Relaxed surfaces of NiN3HO9 (Cc)

Miller indices refer to the conventional cell with roughly a = 24.4 Å, b = 7.2 Å, c = 7.3 Å, beta = 98.6°. A slab's termination, or an adsorbate's site, needn't be the most stable one. Unless it was free, the lattice is the bulk crystal's, which may come from another functional.

A (100) slab (4 H, 12 N, 4 Ni and 36 O atoms, net moment 8 μB), relaxed in r2SCAN+rVV10+U with the first 20 atoms held:
56
Lattice="7.1398 0 0 0 7.3878 0 0 0 23.9571" pbc="T T F"
Ni 5.401 3.388 10.082
Ni 1.738 7.082 10.082
O 3.843 2.124 10.508
O 3.297 5.818 10.508
O 2.152 1.213 11.496
N 3.039 2.089 11.463
O 4.988 4.907 11.496
N 4.1 5.783 11.463
O 6.716 2.925 11.572
O 0.424 6.618 11.572
O 3.139 2.927 12.384
O 4 6.621 12.384
O 5.727 1.209 12.456
N 6.612 2.087 12.494
O 1.413 4.903 12.456
N 0.528 5.781 12.494
O 0.269 2.125 13.454
O 6.871 5.819 13.454
Ni 1.824 3.392 13.875
Ni 5.316 7.086 13.875
O 1.714 0.869 6.991
O 3.762 1.581 6.959
O 5.426 4.563 6.991
O 3.378 5.274 6.959
N 2.765 0.911 7.55
H 4.528 1.585 7.63
N 4.375 4.605 7.55
H 2.611 5.279 7.63
O 0.891 3.57 8.171
O 6.249 7.264 8.171
O 3.063 0.379 8.638
O 4.077 4.073 8.638
O 5.692 1.902 8.68
O 1.448 5.596 8.68
N 6.475 0.882 8.801
N 0.665 4.576 8.801
O 0.306 1.033 9.587
O 6.834 4.727 9.587
O 3.882 1.04 14.368
O 3.258 4.734 14.368
N 2.912 0.888 15.154
N 4.228 4.582 15.154
O 6.64 0.378 15.323
O 2.125 1.905 15.274
O 0.5 4.072 15.323
O 5.015 5.599 15.274
O 4.451 3.577 15.787
O 2.689 7.271 15.787
H 0.965 1.586 16.328
H 6.174 5.28 16.328
N 6.342 0.913 16.409
N 0.798 4.607 16.409
O 5.29 0.875 16.967
O 0.2 1.582 17
O 1.85 4.569 16.967
O 6.94 5.276 17
